Relaxed point defects in Sr3B2N4 (Pm-3m)

Each is one defect in a periodic cell, named by the atoms that it adds and removes. Nearby atoms may have rearranged, and its site needn't be the most stable one. Unless it was free, the lattice is the bulk crystal's, which may come from another functional.

One N vacancy (B18N35Sr27, net moment 0.8 μB), relaxed in r2SCAN+rVV10:
80
Lattice="-7.6072 0 7.6072 7.6072 -7.6072 0 -7.6072 15.2144 15.2144" pbc="T T T"
N 3.868 -3.802 1.352
Sr 5.654 -5.62 1.987
Sr 2.046 -1.996 1.992
N 0.005 -0.006 2.469
N 3.868 -6.255 3.805
B 0.018 -3.81 3.797
N 1.358 -3.817 3.79
B -3.776 0.013 3.805
B 0.019 -0.018 3.805
N 0.026 -0.045 5.141
Sr 2.046 -5.615 5.612
Sr -2 -1.998 5.61
Sr 2.004 -2.016 5.591
Sr -1.902 2.023 5.592
N -3.751 3.799 6.282
N 0.005 -5.138 7.601
B -3.776 -3.802 7.62
B 0.019 -3.802 7.589
N 0.026 -2.466 7.562
N -5.144 0.035 7.642
B -3.808 0.011 7.619
N -2.474 -0.008 7.599
Sr -0.026 0 7.608
N 2.455 0.004 7.612
B 3.791 0.002 7.61
B -3.811 3.801 7.621
B -0.012 3.804 7.629
N 0.003 2.468 7.652
N -3.872 3.805 8.96
Sr -5.618 5.695 9.513
Sr -1.902 -2.015 9.63
Sr -5.673 1.97 9.577
Sr -2.035 1.998 9.605
Sr 1.979 2.014 9.621
Sr -2.022 5.604 9.615
N 0.003 0.045 10.075
N -3.751 -1.325 11.406
B -3.811 0.013 11.408
B -0.012 0.021 11.411
N -3.872 1.353 11.413
N -8.722 3.821 11.428
B -7.398 3.8 11.407
N -1.361 3.81 11.417
B -0.021 3.81 11.417
N 1.318 3.81 11.417
N -3.881 6.244 11.414
B -3.841 7.584 11.415
N -3.8 8.922 11.414
N -7.645 7.619 12.747
Sr -2.022 2.008 13.211
Sr -9.586 5.627 13.234
Sr -5.69 5.632 13.239
Sr -2.047 5.611 13.218
Sr -5.613 9.605 13.217
Sr -5.618 1.906 13.302
N -3.881 3.807 13.851
B -3.841 3.807 15.191
N -7.645 5.14 15.226
N -5.148 7.548 15.155
N -10.09 7.606 15.214
Sr -7.619 7.62 15.227
B -3.813 7.597 15.204
Sr -0.007 7.596 15.204
N -7.593 10.076 15.219
B -7.607 11.411 15.213
N -7.621 12.746 15.206
N -2.479 7.643 15.25
N -3.8 3.807 16.53
Sr -5.613 5.61 17.212
Sr -9.609 9.614 17.221
Sr -5.574 9.609 17.217
Sr -9.6 13.217 17.219
N -7.593 7.611 17.683
B -7.607 7.606 19.019
N -8.928 11.411 19.018
N -11.423 13.889 19.017
N -7.621 7.599 20.353
Sr -9.6 9.612 20.824
Sr -13.225 13.21 20.817
N -11.423 11.41 21.496
